Relaxed structures from a DFT study of these cases:
- an O vacancy with 2 N in place of 2 O beside it near the interface of amorphous HfO2 on amorphous In2O3
- an O vacancy near the interface of amorphous HfO2 on amorphous In2O3

They can include metastable forms and reference structures, such as a clean host or a free molecule. Learned potentials proposed many of the starting structures, and made any amorphous part.

A periodic cell (Hf40In52N2O155, charge +1, net moment 1 μB), relaxed in HSE06:
249
Lattice="11 0 0 0 11 0 0 0 26.2338" pbc="T T T"
O 10.87 9.485 0.013
Hf 7.718 8.103 0.241
Hf 5.588 5.479 0.345
O 9.523 7.162 0.302
O 5.778 9.434 0.304
O 10.982 4.53 0.39
In 1.792 5.652 0.547
O 3.883 6.421 0.508
In 9.822 0.217 0.642
O 1.035 0.843 0.565
O 7.724 0.847 0.744
O 2.703 3.654 0.988
O 2.72 9.699 1.095
In 4.188 8.284 1.335
In 5.717 0.322 1.405
In 0.746 2.887 1.407
O 3.776 1.269 1.605
O 6.549 7.078 1.62
O 8.635 9.333 1.689
O 9.894 1.955 1.915
In 10.729 8.303 1.891
In 7.925 2.825 2.029
O 1.511 7.202 2.045
O 5.573 4.593 2.123
In 2.095 0.155 2.444
O 6.099 2.001 2.639
In 4.194 3.064 2.694
O 0.972 4.73 2.891
O 0.216 10.138 3.05
O 8.236 4.646 3.118
O 1.341 1.944 3.29
O 4.213 7.562 3.326
O 5.638 10.202 3.282
In 6.51 5.94 3.443
In 7.494 9.213 3.369
In 10.141 5.342 3.604
O 10.052 7.44 3.749
In 2.359 6.438 3.758
In 10.28 1.466 3.95
O 8.244 1.979 4.091
O 3.476 4.52 4.148
O 7.2 7.572 4.479
O 2.663 10.565 4.513
In 6.326 0.963 4.572
In 1.577 3.602 4.632
O 4.33 2.031 4.659
O 10.43 3.435 4.817
In 4.206 9.07 4.801
In 0.766 9.56 5.003
O 7.875 10.444 4.97
O 2.214 8.032 5.249
In 8.206 3.637 5.383
O 6.347 5.049 5.408
O 9.194 5.478 5.638
O 1.284 5.577 5.555
O 10.716 0.452 5.685
In 8.95 7.5 5.684
In 4.757 3.741 5.818
In 3.184 0.889 6.128
O 6.667 2.427 6.201
O 5.078 10.764 6.202
O 1.831 2.555 6.416
O 10.353 8.891 6.457
O 4.609 7.969 6.567
In 9.003 10.55 6.659
In 10.746 4.874 6.909
In 2.567 6.741 6.961
In 5.958 6.377 7.139
O 4.119 5.237 7.216
O 7.574 7.806 7.231
In 0.335 1.58 7.519
O 4.204 2.397 7.507
O 9.706 3.071 7.469
O 1.88 10.934 7.636
In 5.969 1.314 7.805
In 5.692 9.335 7.868
O 7.399 10.744 8.031
O 1.479 4.993 8.15
O 10.005 6.371 8.21
O 10.125 0.101 8.402
In 2.917 3.644 8.537
O 7.258 5.045 8.567
O 1.647 7.674 8.557
In 0.4 9.31 8.587
O 4.681 10.957 9.019
In 8.256 7.078 9.119
O 5.78 7.626 9.055
In 8.711 3.476 9.276
O 1.475 2.204 9.374
O 6.618 2.299 9.549
In 2.664 0.397 9.611
In 0.544 6.08 9.638
O 9.603 8.828 9.682
In 5.995 4.274 10.008
In 8.637 10.782 9.966
O 4.041 4.401 10.136
O 10.276 4.453 10.164
O 1.435 9.957 10.421
O 9.275 1.851 10.622
O 6.721 10.069 10.71
In 5.578 0.802 10.862
In 0.29 2.897 11.089
In 5.871 8.155 11.119
N 7.796 7.208 11.204
O 3.621 1.255 11.3
O 7.467 4.247 11.441
O 0.476 7.126 11.415
N 3.825 7.359 11.404
O 1.623 4.65 11.521
In 9.63 8.237 11.789
In 2.014 8.549 11.816
In 3.527 5.331 11.999
O 9.037 10.292 12.042
In 8.239 2.579 12.44
O 6.719 1.162 12.503
O 0.935 1.61 12.703
In 7.838 5.837 12.794
O 10.165 3.715 12.901
In 0.248 5.497 12.936
O 4.493 3.743 13.022
In 3.033 2.259 13.055
O 5.815 8.814 13.176
O 0.196 9.032 13.246
In 7.256 10.29 13.286
In 10.509 10.98 13.302
O 9.59 6.791 13.438
O 3.1 9.046 13.504
O 9.279 1.554 14.001
O 3.997 6.081 14.119
O 7.225 3.464 14.21
O 1.636 3.898 14.182
O 6.684 6.017 14.474
O 3.671 1.02 14.574
Hf 0.126 2.645 14.589
O 0.83 6.42 14.723
Hf 4.545 8.115 14.683
O 8.772 9.296 14.678
Hf 5.428 4.303 14.795
In 2.274 10.428 14.788
O 0.538 0.545 15.092
Hf 10.477 8.031 15.103
O 6.936 0.357 15.171
Hf 2.467 5.51 15.517
Hf 7.971 2.193 15.639
O 9.7 3.611 15.671
O 1.227 8.845 15.692
O 6.197 8.398 15.797
O 3.629 3.853 15.889
O 3.896 9.756 16.015
Hf 4.953 0.617 16.188
O 9.23 6.503 16.231
O 5.925 2.589 16.267
O 3.363 7.194 16.295
Hf 7.18 6.834 16.419
Hf 8.121 10.058 16.499
O 9.185 0.813 16.591
O 0.927 2.441 16.572
O 5.758 5.335 16.645
O 10.062 9.317 16.901
Hf 9.4 4.73 17.292
Hf 0.129 0.771 17.394
O 1.787 5.048 17.356
Hf 2.28 8.519 17.367
O 8.056 3.218 17.493
O 6.265 10.694 17.468
O 3.687 1.156 17.614
Hf 2.595 3.115 17.635
O 7.83 8.348 17.738
O 1.54 10.407 17.866
Hf 6.258 3.981 17.991
O 0.688 7.469 18.108
O 7.65 5.613 18.229
O 4.416 3.447 18.541
O 10.638 4.441 18.765
Hf 9.947 8.594 18.826
O 8.503 10.344 18.812
O 1.527 1.673 18.923
O 10.118 1.527 19.041
Hf 6.587 9.653 19.116
O 3.203 9.041 19.162
Hf 2.947 0.14 19.368
Hf 1.228 5.813 19.356
O 5.85 7.825 19.375
O 2.151 3.882 19.621
O 3.151 6.284 19.562
O 9.042 7.188 19.905
O 4.986 10.695 19.917
Hf 0.26 2.911 20.125
O 6.152 4.442 20.073
Hf 7.147 6.38 20.223
O 10.517 9.883 20.25
Hf 8.967 0.565 20.43
Hf 4.114 3.641 20.518
Hf 4.033 7.676 20.501
O 7.231 1.769 20.613
O 0.484 7.41 20.614
O 3.69 1.677 20.774
O 7.211 10.211 21.053
O 0.3 4.883 21.162
O 1.946 10.723 21.201
O 9.617 2.436 21.342
O 8.443 5.104 21.283
Hf 5.654 0.745 21.539
O 5.476 6.641 21.491
Hf 0.853 9.071 21.73
Hf 7.453 3.469 21.84
Hf 9.911 6.504 21.836
O 1.119 2.442 21.976
O 3.214 4.682 21.968
O 7.804 7.545 22.019
O 2.778 8.06 22.029
O 5.39 2.825 22.14
O 9.34 0.08 22.378
O 10.015 8.483 22.639
O 4.274 10.916 22.736
Hf 2.499 1.05 22.804
Hf 8.053 9.522 22.889
Hf 1.339 4.418 22.993
O 0.696 6.439 23.149
O 6.454 4.775 23.182
Hf 10.246 1.742 23.282
Hf 6.442 6.799 23.376
O 6.795 0.298 23.52
O 8.229 2.756 23.521
Hf 4.439 4.378 23.62
O 6.148 8.829 23.625
O 0.843 0.564 23.814
O 3.016 2.798 23.81
O 1.14 9.005 23.826
O 9.288 6.223 23.921
O 4.532 6.424 23.941
O 10.786 3.605 23.983
Hf 2.599 7.287 23.998
O 2.502 5.196 24.488
Hf 5.018 10.283 24.545
Hf 10.463 7.84 24.696
O 8.568 8.96 24.799
O 3.154 0.433 24.867
O 3.494 8.906 24.924
O 9.371 1.084 25.022
Hf 7.446 1.726 25.099
In 9.424 4.652 25.285
O 6.874 6.55 25.395
O 4.995 3.87 25.512
Hf 1.75 10.125 25.523
O 5.498 1.093 25.597
O 1.251 7.297 25.588
In 3.567 2.235 25.879
O 7.867 3.554 26.192

A periodic cell (Hf40In52N2O155, charge +1, net moment 1 μB), relaxed in HSE06:
249
Lattice="11 0 0 0 11 0 0 0 26.2338" pbc="T T T"
O 10.891 9.515 0.042
Hf 7.725 8.183 0.241
Hf 5.528 5.554 0.345
O 9.528 7.18 0.284
O 5.841 9.499 0.252
O 0.05 4.569 0.386
In 9.873 0.271 0.629
O 1.079 0.855 0.592
In 1.805 5.739 0.616
O 3.869 6.539 0.606
O 7.769 0.872 0.744
O 2.744 3.71 1.01
O 2.815 9.691 1.134
In 5.76 0.376 1.385
In 0.79 2.931 1.439
In 4.372 8.365 1.523
O 3.804 1.307 1.611
O 6.493 7.255 1.713
O 8.659 9.305 1.732
O 9.929 1.993 1.921
In 7.97 2.886 2.039
In 10.693 8.324 1.95
O 5.611 4.649 2.104
O 1.457 7.217 2.148
In 2.138 0.156 2.467
O 6.139 2.046 2.638
In 4.223 3.119 2.684
O 0.993 4.715 2.92
O 8.346 4.781 2.896
O 0.243 10.134 3.073
O 5.646 10.163 3.161
O 1.364 1.94 3.308
In 6.638 5.906 3.435
In 7.452 9.121 3.374
O 4.212 7.608 3.486
In 10.175 5.325 3.67
In 2.385 6.465 3.832
O 10.047 7.434 3.837
In 10.298 1.485 3.948
O 8.276 2.087 4.117
O 3.508 4.553 4.165
In 6.331 0.953 4.515
O 2.653 10.532 4.517
O 4.303 2.053 4.609
In 1.636 3.597 4.648
O 7.194 7.529 4.603
O 7.92 10.484 4.842
O 10.499 3.43 4.887
In 4.223 9.069 4.992
In 0.791 9.541 5.025
O 6.41 4.929 5.354
O 2.261 8.031 5.399
In 8.281 3.517 5.639
O 1.304 5.567 5.597
O 10.714 0.439 5.669
O 9.191 5.416 5.695
In 4.798 3.66 5.83
In 8.986 7.442 5.767
O 5.061 10.8 6.038
In 3.177 0.88 6.085
O 6.655 2.319 6.228
O 1.844 2.528 6.435
O 10.358 8.874 6.483
In 9.001 10.528 6.574
O 4.709 7.963 6.782
In 10.791 4.783 6.951
In 6.031 6.27 6.989
In 2.592 6.672 7.046
O 4.178 5.168 7.2
O 7.575 7.665 7.379
In 0.33 1.521 7.506
O 4.241 2.279 7.532
O 9.637 2.985 7.454
O 1.829 10.865 7.577
In 5.961 1.068 7.729
O 7.388 10.477 7.874
O 10.169 6.42 8.146
O 1.567 4.921 8.173
In 5.844 9.03 8.251
O 10.078 0.051 8.383
O 7.358 4.864 8.382
In 3.011 3.56 8.575
O 1.7 7.636 8.649
In 0.336 9.206 8.582
O 4.612 10.754 8.925
In 8.425 6.871 9.142
In 8.547 3.259 9.317
O 5.731 7.037 9.255
O 1.494 2.148 9.353
In 2.618 0.292 9.521
O 6.996 1.62 9.502
In 0.622 5.992 9.669
O 9.539 8.759 9.703
In 8.535 10.761 9.866
O 10.221 4.37 9.951
In 6.043 5.022 9.954
O 4.193 4.259 10.164
O 6.594 9.65 10.317
O 1.364 9.923 10.416
In 5.566 0.493 10.736
O 9.396 1.725 10.753
In 0.232 2.916 10.998
O 3.64 1.057 11.213
O 7.405 4.009 11.183
N 7.836 6.845 11.236
In 5.953 7.899 11.315
O 1.579 4.647 11.406
O 0.453 7.109 11.409
N 3.813 7.276 11.485
In 9.567 8.177 11.78
In 1.984 8.538 11.819
In 3.506 5.223 11.937
O 8.872 10.2 12.036
In 8.024 2.357 12.312
O 6.598 0.865 12.434
O 0.935 1.773 12.659
O 9.93 3.974 12.844
In 3.106 2.088 12.911
In 8.152 5.391 12.852
In 0.315 5.527 12.944
In 10.487 0.077 13.103
O 4.362 3.709 13.074
O 5.804 8.797 13.202
O 0.15 9.12 13.186
O 9.626 6.859 13.467
O 3.05 9.09 13.502
In 7.273 10.191 13.5
O 9.25 1.618 13.895
O 7.148 3.433 14.006
O 1.465 4.077 14.215
O 4.09 6.093 14.181
O 6.913 5.929 14.479
O 3.647 1.02 14.561
Hf 0.083 2.696 14.591
O 0.961 6.607 14.601
Hf 4.459 8.15 14.723
Hf 5.402 4.382 14.775
In 2.201 10.461 14.8
O 8.759 9.284 14.861
O 0.484 0.597 14.956
Hf 10.493 8.028 15.018
O 6.949 0.441 15.203
Hf 2.452 5.557 15.522
Hf 7.946 2.314 15.578
O 9.64 3.71 15.614
O 1.138 8.923 15.745
O 6.106 8.371 15.801
O 3.588 3.904 15.88
O 3.853 9.818 16.024
Hf 4.924 0.675 16.187
O 5.911 2.702 16.191
O 9.356 6.593 16.25
Hf 7.236 6.905 16.345
O 3.297 7.269 16.294
O 0.898 2.458 16.521
O 9.177 1.026 16.556
O 5.74 5.447 16.603
Hf 8.18 10.239 16.619
O 10.166 9.781 17.155
Hf 9.4 4.801 17.288
O 1.723 5.109 17.337
Hf 0.086 0.774 17.429
O 8.012 3.321 17.445
Hf 2.261 8.604 17.398
O 6.225 10.728 17.453
O 3.707 1.26 17.611
Hf 2.558 3.166 17.623
O 7.934 8.447 17.688
O 1.648 10.515 17.836
Hf 6.228 4.102 17.958
O 0.661 7.564 18.139
O 7.658 5.712 18.182
O 4.385 3.562 18.514
O 10.611 4.493 18.775
O 1.513 1.737 18.916
Hf 9.965 8.674 18.871
O 8.394 10.488 18.856
O 10.111 1.57 19.059
Hf 6.536 9.729 19.14
O 3.212 9.097 19.187
Hf 2.948 0.214 19.383
Hf 1.201 5.878 19.372
O 5.855 7.881 19.373
O 2.129 3.951 19.61
O 3.128 6.343 19.562
O 9.025 7.257 19.921
O 4.978 10.792 19.917
O 6.144 4.529 20.041
Hf 0.255 2.971 20.133
Hf 7.147 6.449 20.229
O 10.491 9.961 20.282
Hf 8.934 0.652 20.46
Hf 4.101 3.719 20.504
Hf 4.027 7.716 20.519
O 7.213 1.845 20.629
O 0.469 7.491 20.633
O 3.681 1.76 20.769
O 7.168 10.269 21.085
O 0.298 4.962 21.164
O 1.946 10.785 21.197
O 9.609 2.515 21.342
O 8.435 5.172 21.29
O 5.483 6.707 21.517
Hf 5.643 0.821 21.564
Hf 0.855 9.142 21.765
Hf 7.449 3.537 21.854
Hf 9.892 6.579 21.86
O 1.118 2.52 21.981
O 3.211 4.748 21.968
O 7.808 7.608 22.033
O 2.772 8.102 22.039
O 5.379 2.909 22.134
O 9.315 0.156 22.394
O 10.015 8.558 22.663
O 4.264 10.981 22.742
Hf 2.487 1.11 22.825
Hf 8.043 9.589 22.903
Hf 1.326 4.489 23.007
O 6.463 4.826 23.205
O 0.669 6.501 23.186
Hf 10.246 1.816 23.286
Hf 6.477 6.842 23.411
O 6.785 0.347 23.529
O 8.214 2.779 23.504
Hf 4.437 4.431 23.621
O 6.161 8.87 23.642
O 0.828 0.622 23.785
O 3.022 2.847 23.827
O 1.156 9.059 23.848
O 9.248 6.298 23.93
O 10.762 3.69 23.98
O 4.562 6.47 23.994
Hf 2.617 7.341 24.018
O 2.513 5.258 24.482
Hf 5.033 10.334 24.554
Hf 10.476 7.903 24.715
O 8.583 9.035 24.821
O 3.146 0.467 24.891
O 3.522 8.956 24.897
O 9.4 1.148 25.025
Hf 7.473 1.784 25.116
In 9.449 4.764 25.348
O 4.982 3.944 25.524
O 6.872 6.602 25.46
O 5.511 1.167 25.599
O 1.285 7.376 25.619
Hf 1.811 10.107 25.594
In 3.574 2.272 25.894
O 7.914 3.58 26.179

A periodic cell (Hf40In52N2O155), relaxed in HSE06:
249
Lattice="11 0 0 0 11 0 0 0 26.2338" pbc="T T T"
O 10.829 9.493 0.041
Hf 5.391 5.59 0.162
O 10.924 4.458 0.305
O 9.476 7.185 0.336
Hf 7.677 8.109 0.253
O 5.752 9.532 0.289
O 3.678 6.498 0.421
O 0.933 0.887 0.614
In 1.672 5.61 0.568
In 9.756 0.212 0.682
O 7.669 0.848 0.781
O 2.587 3.649 1.06
O 2.635 9.762 1.092
In 4.142 8.359 1.196
O 6.275 7.154 1.439
In 5.667 0.388 1.456
In 0.587 2.891 1.494
O 3.719 1.321 1.67
O 8.63 9.309 1.75
O 5.36 4.655 1.94
In 7.857 2.865 2.014
In 10.689 8.297 1.972
O 9.767 1.882 2.074
O 1.396 7.114 2.057
In 2.017 0.21 2.462
O 8.202 4.843 2.569
O 6.038 2.095 2.692
In 4.112 3.18 2.736
O 0.661 4.62 2.889
O 0.303 10.035 3.135
In 6.487 5.916 3.166
O 4.077 7.814 3.2
O 1.171 1.923 3.412
O 5.708 10.37 3.372
In 7.593 9.372 3.512
In 9.87 5.323 3.623
In 2.384 6.645 3.76
O 10.183 7.388 3.91
In 10.094 1.553 4.158
O 3.231 4.755 4.221
O 7.088 7.588 4.188
O 8.127 2.302 4.258
In 1.447 3.686 4.596
O 2.731 10.713 4.575
In 6.295 1.188 4.67
O 4.173 2.362 4.731
In 4.306 9.243 4.697
O 10.317 3.574 5.05
O 7.99 10.686 4.99
O 6.072 5.185 5.086
In 0.942 9.716 5.105
O 2.385 8.052 5.368
O 8.652 5.61 5.518
O 10.589 0.407 5.792
O 0.963 5.717 5.754
In 8.268 3.628 5.911
In 4.655 4.012 6.001
In 6.773 6.865 6.108
In 10.047 7.085 6.058
O 5.076 0.164 6.231
In 3.122 1.144 6.192
O 5.223 8.316 6.292
O 1.486 2.631 6.443
O 6.475 2.721 6.35
O 10.819 8.921 6.641
In 8.949 10.157 6.757
In 2.468 6.629 7.004
O 8.269 8.069 7.038
In 0.056 4.35 7.192
O 4.285 5.672 7.261
In 0.171 1.385 7.639
O 1.874 10.953 7.634
O 3.988 2.583 7.651
O 9.507 2.988 7.68
In 5.676 9.585 7.836
In 5.857 1.526 7.902
O 10.12 6.107 7.92
O 7.373 10.838 7.995
O 1.696 4.92 8.388
O 7.271 5.333 8.52
O 1.85 7.649 8.648
O 10.035 10.851 8.591
In 0.595 9.306 8.663
O 6.192 7.906 8.932
O 4.673 0.038 9.025
In 8.366 7.119 9.035
In 5.261 5.99 9.114
In 2.9 3.503 9.304
O 1.296 2.038 9.417
In 2.695 0.372 9.62
O 6.923 2.064 9.591
In 8.377 3.798 9.595
In 0.488 6.237 9.616
O 10.238 8.088 9.751
In 8.398 0.293 9.963
O 4.62 4.289 10.076
O 10.326 4.572 10.152
O 1.7 9.806 10.462
O 9.304 2.056 10.751
O 6.652 10.309 10.834
N 4.303 7.051 10.926
In 5.582 1.13 10.973
In 0.224 2.921 11.113
In 6.038 8.317 11.131
O 3.603 1.469 11.157
N 7.936 7.39 11.158
O 2.18 3.949 11.439
O 7.568 4.376 11.502
In 2.589 8.216 11.462
O 1.083 6.752 11.579
In 9.769 8.32 11.789
In 3.933 5.208 11.899
O 9.102 10.373 11.853
O 6.777 1.313 12.596
In 8.26 2.772 12.563
O 0.884 1.587 12.744
In 7.835 6.003 12.737
O 10.274 3.772 12.941
In 2.931 2.414 12.957
O 4.618 3.653 13.107
In 0.341 5.52 13.075
O 5.87 8.888 13.187
In 7.298 10.392 13.208
In 10.453 0.006 13.302
O 0.136 9.059 13.284
O 9.667 6.827 13.391
O 3.149 8.894 13.354
O 9.282 1.604 14.036
O 4.009 6.059 14.102
O 1.616 3.995 14.19
O 7.295 3.556 14.348
O 3.597 1.038 14.443
O 6.651 6.1 14.445
In 2.272 10.369 14.54
Hf 0.148 2.629 14.604
Hf 4.612 8.1 14.632
O 8.755 9.399 14.603
Hf 5.455 4.312 14.818
O 0.798 6.44 14.903
O 0.543 0.527 15.108
Hf 10.487 8.082 15.077
O 6.905 0.378 15.168
Hf 2.506 5.537 15.534
Hf 7.963 2.174 15.689
O 9.729 3.577 15.721
O 1.243 8.914 15.657
O 6.26 8.442 15.788
O 3.91 9.771 15.844
O 3.625 3.849 15.905
Hf 4.895 0.614 16.098
O 9.173 6.482 16.209
O 5.911 2.59 16.285
O 3.397 7.232 16.287
Hf 7.166 6.83 16.428
Hf 8.054 10.027 16.455
O 9.169 0.766 16.6
O 0.955 2.447 16.559
O 5.748 5.345 16.668
O 10.002 9.245 16.854
Hf 9.387 4.732 17.288
Hf 2.249 8.528 17.332
Hf 0.137 0.767 17.351
O 1.841 5.064 17.388
O 6.197 10.681 17.439
O 8.051 3.21 17.531
O 3.647 1.11 17.567
Hf 2.602 3.114 17.623
O 7.795 8.336 17.765
O 1.467 10.371 17.92
Hf 6.249 3.97 17.999
O 0.684 7.474 18.103
O 7.635 5.606 18.251
O 4.419 3.392 18.551
O 10.647 4.439 18.743
Hf 9.909 8.595 18.811
O 8.469 10.339 18.8
O 1.521 1.669 18.909
O 10.114 1.503 19.026
O 3.202 9.022 19.132
Hf 6.549 9.661 19.094
Hf 2.918 0.128 19.356
Hf 1.231 5.809 19.351
O 5.831 7.83 19.415
O 2.141 3.868 19.626
O 3.154 6.261 19.61
O 9.045 7.169 19.901
O 4.948 10.691 19.92
Hf 0.243 2.899 20.104
O 6.128 4.444 20.082
Hf 7.131 6.382 20.223
O 10.465 9.861 20.268
Hf 8.949 0.552 20.413
Hf 4.084 3.629 20.512
Hf 4.012 7.681 20.527
O 7.194 1.755 20.599
O 0.491 7.408 20.623
O 3.652 1.665 20.78
O 7.173 10.205 21.048
O 0.279 4.879 21.145
O 1.919 10.696 21.198
O 9.586 2.429 21.318
O 8.421 5.106 21.297
Hf 5.619 0.732 21.538
O 5.442 6.629 21.531
Hf 0.832 9.052 21.749
Hf 7.431 3.455 21.818
Hf 9.904 6.499 21.835
O 1.081 2.421 21.963
O 3.191 4.676 21.966
O 7.785 7.556 22.005
O 5.358 2.812 22.136
O 2.778 8.038 22.085
O 9.293 0.077 22.375
O 9.991 8.485 22.656
O 4.231 10.918 22.746
Hf 2.462 1.046 22.801
Hf 8.008 9.521 22.884
Hf 1.303 4.41 22.98
O 0.67 6.43 23.143
O 6.443 4.746 23.179
Hf 10.198 1.732 23.278
Hf 6.462 6.777 23.378
O 6.742 0.268 23.522
O 8.181 2.689 23.485
Hf 4.419 4.334 23.59
O 6.104 8.801 23.641
O 0.806 0.555 23.823
O 2.965 2.785 23.803
O 10.712 3.615 23.923
O 9.248 6.237 23.914
O 1.119 8.988 23.857
O 4.58 6.354 24.104
Hf 2.572 7.262 24.064
O 2.47 5.179 24.462
Hf 4.991 10.301 24.56
Hf 10.415 7.849 24.716
O 8.513 8.965 24.811
O 3.114 0.449 24.893
O 9.34 1.057 25.036
O 3.462 8.905 24.978
Hf 7.412 1.703 25.103
In 9.344 4.647 25.255
O 6.928 6.516 25.374
O 4.903 3.845 25.491
Hf 1.685 10.158 25.527
O 5.455 1.117 25.613
O 1.169 7.252 25.592
In 3.493 2.256 25.919
O 7.848 3.477 26.122

A periodic cell (Hf40In52N2O155, charge +3, net moment 1 μB), relaxed in HSE06:
249
Lattice="11 0 0 0 11 0 0 0 26.2338" pbc="T T T"
O 0.075 4.475 0.092
Hf 5.248 5.501 0.141
O 10.89 9.475 0.06
Hf 7.743 8.171 0.317
O 5.762 9.479 0.32
O 9.502 7.202 0.378
O 1.117 0.856 0.492
In 9.759 0.183 0.566
O 3.661 6.546 0.65
O 7.695 0.868 0.687
In 1.575 5.741 0.926
O 2.744 3.684 1.003
O 2.671 9.659 1.145
In 0.723 2.881 1.256
In 5.754 0.377 1.388
In 4.26 8.373 1.425
O 3.809 1.261 1.607
O 8.677 9.511 1.684
O 9.921 1.915 1.783
In 7.991 2.833 1.922
O 5.505 4.823 1.998
O 6.649 7.54 1.985
In 10.632 8.51 2.046
In 2.12 0.197 2.428
O 1.21 7.237 2.449
O 6.083 2.193 2.493
In 4.183 3.221 2.571
O 0.675 4.631 2.606
O 8.297 4.62 3.111
O 1.37 2.001 3.231
O 0.267 10.258 3.235
In 6.66 5.894 3.346
O 5.842 10.347 3.348
In 7.52 9.006 3.392
O 4.063 7.917 3.456
In 10.142 5.586 3.668
O 9.497 7.604 3.651
In 10.33 1.42 3.801
O 8.241 1.808 3.913
O 3.29 4.818 4.077
In 2.371 6.828 4.125
In 6.3 1.186 4.425
In 1.414 3.764 4.42
O 2.762 10.723 4.493
O 4.428 2.384 4.559
O 10.318 3.425 4.686
O 6.875 7.429 4.748
In 4.393 9.392 4.881
O 0.821 5.744 5.139
O 8.194 9.801 5.195
In 8.322 3.652 5.288
O 6.373 4.771 5.297
In 0.937 9.849 5.273
O 10.708 0.651 5.682
In 4.425 4.137 5.719
O 9.088 5.699 5.743
O 2.333 8.225 5.746
In 8.913 7.846 5.789
In 3.253 1.22 5.946
O 5.176 0.205 6.017
O 7.482 1.975 6.338
O 1.94 2.898 6.281
In 6.142 6.579 6.537
O 10.555 8.943 6.549
In 8.815 0.16 6.576
O 4.846 8.391 6.667
In 10.814 5.214 6.896
O 4.314 5.708 7.125
O 1.993 0.237 7.355
In 0.43 1.773 7.408
O 4.362 2.811 7.427
O 9.975 3.32 7.456
In 3.12 7.399 7.625
O 7.464 7.815 7.55
In 5.982 1.474 7.682
O 1.681 5.369 8.058
O 7.387 10.835 8.144
In 5.874 9.409 8.18
O 10.07 0.309 8.308
O 10.2 6.629 8.323
In 2.957 3.874 8.546
In 0.114 9.294 8.504
O 7.462 5.003 8.63
O 4.705 0.181 8.865
O 1.72 7.902 9.091
In 8.796 3.409 9.162
In 8.359 6.889 9.185
O 1.571 2.422 9.303
In 2.673 0.547 9.38
O 4.831 8.042 9.353
O 6.633 2.407 9.491
O 9.449 8.905 9.735
In 0.641 6.047 9.766
In 6.068 4.38 9.995
O 1.171 10.339 10.049
In 8.688 10.884 9.963
O 10.28 4.472 10.152
O 4.105 4.693 10.166
O 9.274 1.893 10.632
In 5.608 0.928 10.721
O 6.693 10.123 10.713
In 0.305 2.936 11.098
In 5.789 8.235 11.137
O 3.628 1.155 11.176
N 7.595 7.116 11.186
In 1.706 8.757 11.208
O 1.587 4.883 11.47
O 0.215 7.246 11.475
O 7.33 4.276 11.608
In 9.357 8.198 11.783
In 3.503 5.298 12.134
N 3.311 7.641 12.102
O 8.992 10.225 12.133
O 6.672 1.278 12.437
In 8.266 2.638 12.461
O 1.049 1.812 12.696
O 10.145 3.763 12.912
In 7.731 5.823 12.912
In 3.112 2.058 12.957
O 4.465 3.604 13.018
In 0.197 5.56 12.993
O 1.004 9.687 12.96
O 5.774 8.807 13.145
In 7.109 10.397 13.154
O 3.321 8.178 13.298
O 9.491 6.84 13.512
In 10.352 10.742 13.636
O 9.301 1.531 13.971
O 1.567 4.026 14.206
O 4.023 5.839 14.181
O 7.279 3.491 14.31
O 3.708 0.76 14.425
Hf 0.186 2.616 14.545
O 6.468 6.08 14.528
In 2.266 10.203 14.532
O 9.156 9.279 14.69
Hf 5.387 4.14 14.833
O 0.802 6.382 14.82
Hf 4.834 7.789 14.775
O 7.001 0.193 15.107
O 0.619 0.537 15.117
Hf 10.417 7.795 15.395
Hf 8.004 2.049 15.638
Hf 2.454 5.395 15.556
O 9.702 3.446 15.721
O 6.548 8.36 15.667
O 1.176 8.801 15.671
O 3.959 9.532 15.729
O 3.611 3.698 15.889
Hf 4.945 0.457 16.123
O 5.916 2.397 16.205
O 9.174 6.272 16.284
O 3.457 7.088 16.302
Hf 8.095 9.857 16.532
O 9.225 0.603 16.556
O 0.964 2.435 16.561
Hf 7.207 6.672 16.579
O 5.784 5.153 16.699
O 9.912 8.89 17.051
Hf 0.189 0.738 17.347
Hf 2.317 8.444 17.328
Hf 9.382 4.504 17.367
O 1.873 4.955 17.41
O 6.246 10.55 17.419
O 3.629 0.933 17.505
O 8.036 2.999 17.536
Hf 2.627 2.988 17.64
O 7.573 8.179 17.828
O 1.423 10.241 17.936
Hf 6.278 3.811 18.063
O 0.79 7.344 18.091
O 7.676 5.429 18.318
O 4.462 3.188 18.554
O 10.687 4.337 18.774
O 8.505 10.186 18.798
O 1.558 1.562 18.899
O 10.134 1.441 18.987
Hf 10.138 8.482 19.044
O 3.228 8.904 19.134
Hf 6.561 9.546 19.137
Hf 2.938 0.003 19.386
Hf 1.295 5.706 19.375
O 5.8 7.747 19.544
O 2.179 3.764 19.612
O 3.202 6.154 19.667
O 9.032 7.136 19.947
O 4.969 10.632 19.884
Hf 0.283 2.804 20.114
O 6.097 4.391 20.101
Hf 7.11 6.325 20.324
Hf 8.952 0.482 20.383
O 10.526 9.883 20.381
Hf 4.106 3.521 20.52
O 7.204 1.7 20.557
O 0.465 7.429 20.598
Hf 4.019 7.569 20.635
O 3.663 1.56 20.802
O 7.186 10.129 21.045
O 0.346 4.856 21.143
O 1.993 10.577 21.2
O 9.617 2.348 21.276
O 8.441 5.035 21.314
Hf 5.648 0.651 21.532
O 5.456 6.559 21.679
Hf 7.441 3.382 21.813
O 1.125 2.353 21.947
O 3.215 4.58 21.936
Hf 9.878 6.455 21.887
Hf 0.864 9.018 21.862
O 7.794 7.477 22.038
O 5.383 2.737 22.137
O 2.732 7.907 22.161
O 9.259 0.034 22.349
O 9.995 8.431 22.698
O 4.273 10.789 22.71
Hf 2.52 0.972 22.787
Hf 8.03 9.467 22.908
Hf 1.321 4.357 22.982
Hf 10.241 1.637 23.218
O 6.486 4.675 23.225
O 0.524 6.334 23.263
O 8.221 2.65 23.449
O 6.766 0.205 23.485
Hf 6.603 6.675 23.54
Hf 4.432 4.303 23.57
O 0.826 0.406 23.696
O 6.178 8.708 23.704
O 2.985 2.727 23.805
O 10.713 3.53 23.842
O 1.132 8.87 23.937
O 9.032 6.221 23.955
Hf 2.6 7.205 24.174
O 4.675 6.275 24.267
O 2.557 5.152 24.36
Hf 5.024 10.215 24.542
O 3.145 0.36 24.823
Hf 10.43 7.777 24.787
O 8.578 8.966 24.843
O 9.354 1.016 24.956
Hf 7.414 1.683 25.045
O 3.512 8.844 24.99
In 9.404 4.554 25.171
O 5.473 1.053 25.536
O 4.937 3.766 25.479
Hf 1.765 10.079 25.568
O 6.816 6.554 25.667
O 1.216 7.201 25.707
In 3.511 2.159 25.873
O 7.902 3.469 26.099
